Relaxed surfaces of RhTi (P4/mmm)

Miller indices refer to the conventional cell with roughly a = 3.0 Å, c = 3.4 Å. A slab's termination, or an adsorbate's site, needn't be the most stable one. Unless it was free, the lattice is the bulk crystal's, which may come from another functional.

A (101) slab (8 Rh and 8 Ti atoms), relaxed in RPBE with the first 8 atoms held:
16
Lattice="2.9867 0 0 0 9.0995 0 0 0 21.4592" pbc="T T F"
Ti 1.493 0.314 9.603
Rh 0 2.589 9.603
Ti 1.493 4.864 9.603
Rh 0 7.139 9.603
Rh 0 0.629 11.856
Ti 1.493 2.903 11.856
Rh 0 5.178 11.856
Ti 1.493 7.453 11.856
Ti 1.493 2.604 7.356
Ti 1.493 7.153 7.356
Rh 0 0.326 7.555
Rh 0 4.876 7.555
Rh 0 2.891 13.905
Rh 0 7.441 13.905
Ti 1.493 0.614 14.103
Ti 1.493 5.164 14.103

A (101) slab (8 Rh and 8 Ti atoms), relaxed in RPBE with the first 8 atoms held:
16
Lattice="2.9867 0 0 0 9.0995 0 0 0 21.4592" pbc="T T F"
Ti 1.493 2.604 6.106
Ti 1.493 7.153 6.106
Rh 0 0.326 6.305
Rh 0 4.876 6.305
Ti 1.493 0.314 8.353
Rh 0 2.589 8.353
Ti 1.493 4.864 8.353
Rh 0 7.139 8.353
Rh 0 0.336 10.633
Ti 1.493 2.607 10.637
Rh 0 4.886 10.633
Ti 1.493 7.157 10.637
Rh 0 2.61 12.68
Rh 0 7.16 12.68
Ti 1.493 0.334 12.893
Ti 1.493 4.883 12.893

A (101) slab with N added as an adsorbate (1 N, 16 Rh and 16 Ti atoms), relaxed in RPBE with the first 16 atoms held:
33
Lattice="5.9734 0 0 0 9.0995 0 0 0 21.4592" pbc="T T F"
Ti 1.493 2.604 6.106
Ti 4.48 2.604 6.106
Ti 1.493 7.153 6.106
Ti 4.48 7.153 6.106
Rh 0 0.326 6.305
Rh 2.987 0.326 6.305
Rh 0 4.876 6.305
Rh 2.987 4.876 6.305
Ti 1.493 0.314 8.353
Ti 4.48 0.314 8.353
Rh 0 2.589 8.353
Rh 2.987 2.589 8.353
Ti 1.493 4.864 8.353
Ti 4.48 4.864 8.353
Rh 0 7.139 8.353
Rh 2.987 7.139 8.353
Rh 0 0.32 10.599
Rh 2.986 0.321 10.574
Rh 0 4.848 10.619
Rh 2.986 4.874 10.607
Ti 1.503 7.168 10.637
Ti 4.47 7.168 10.637
Ti 1.495 2.576 10.66
Ti 4.479 2.576 10.66
Rh 2.987 2.605 12.636
Rh 0.001 7.118 12.636
Rh 0 2.852 12.73
Rh 2.987 7.168 12.679
Ti 1.503 4.938 12.88
Ti 4.471 4.937 12.88
Ti 1.437 0.355 13.018
Ti 4.536 0.356 13.018
N 0 1.128 13.919

A (101) slab with O added as an adsorbate (1 O, 16 Rh and 16 Ti atoms), relaxed in RPBE with the first 16 atoms held:
33
Lattice="5.9734 0 0 0 9.0995 0 0 0 21.4592" pbc="T T F"
Ti 1.493 2.604 6.106
Ti 4.48 2.604 6.106
Ti 1.493 7.153 6.106
Ti 4.48 7.153 6.106
Rh 0 0.326 6.305
Rh 2.987 0.326 6.305
Rh 0 4.876 6.305
Rh 2.987 4.876 6.305
Ti 1.493 0.314 8.353
Ti 4.48 0.314 8.353
Rh 0 2.589 8.353
Rh 2.987 2.589 8.353
Ti 1.493 4.864 8.353
Ti 4.48 4.864 8.353
Rh 0 7.139 8.353
Rh 2.987 7.139 8.353
Rh 2.987 0.317 10.608
Ti 1.498 2.568 10.648
Ti 4.475 2.568 10.648
Rh 0 4.817 10.631
Rh 2.987 4.87 10.627
Ti 1.5 7.156 10.622
Ti 4.473 7.156 10.622
Rh 0 0.324 10.655
Rh 2.987 2.575 12.638
Rh 0 7.087 12.632
Rh 0 2.844 12.732
Rh 2.987 7.188 12.668
Ti 1.507 4.921 12.885
Ti 4.467 4.921 12.885
Ti 1.451 0.324 13.003
Ti 4.523 0.324 13.003
O 0 1.02 13.995

A (101) slab (16 Rh and 16 Ti atoms), relaxed in RPBE with the first 16 atoms held:
32
Lattice="5.9734 0 0 0 9.0995 0 0 0 21.4592" pbc="T T F"
Ti 1.493 2.604 6.106
Ti 4.48 2.604 6.106
Ti 1.493 7.153 6.106
Ti 4.48 7.153 6.106
Rh 0 0.326 6.305
Rh 2.987 0.326 6.305
Rh 0 4.876 6.305
Rh 2.987 4.876 6.305
Ti 1.493 0.314 8.353
Ti 4.48 0.314 8.353
Rh 0 2.589 8.353
Rh 2.987 2.589 8.353
Ti 1.493 4.864 8.353
Ti 4.48 4.864 8.353
Rh 0 7.139 8.353
Rh 2.987 7.139 8.353
Rh 0 0.322 10.63
Rh 2.987 0.321 10.626
Ti 1.493 2.595 10.637
Ti 4.48 2.595 10.637
Rh 0 4.87 10.628
Rh 2.987 4.872 10.628
Ti 1.493 7.145 10.637
Ti 4.48 7.145 10.637
Rh 0 2.596 12.678
Rh 2.987 2.596 12.676
Rh 0 7.145 12.678
Rh 2.987 7.146 12.677
Ti 1.493 0.321 12.892
Ti 4.48 0.321 12.892
Ti 1.493 4.871 12.893
Ti 4.48 4.871 12.893
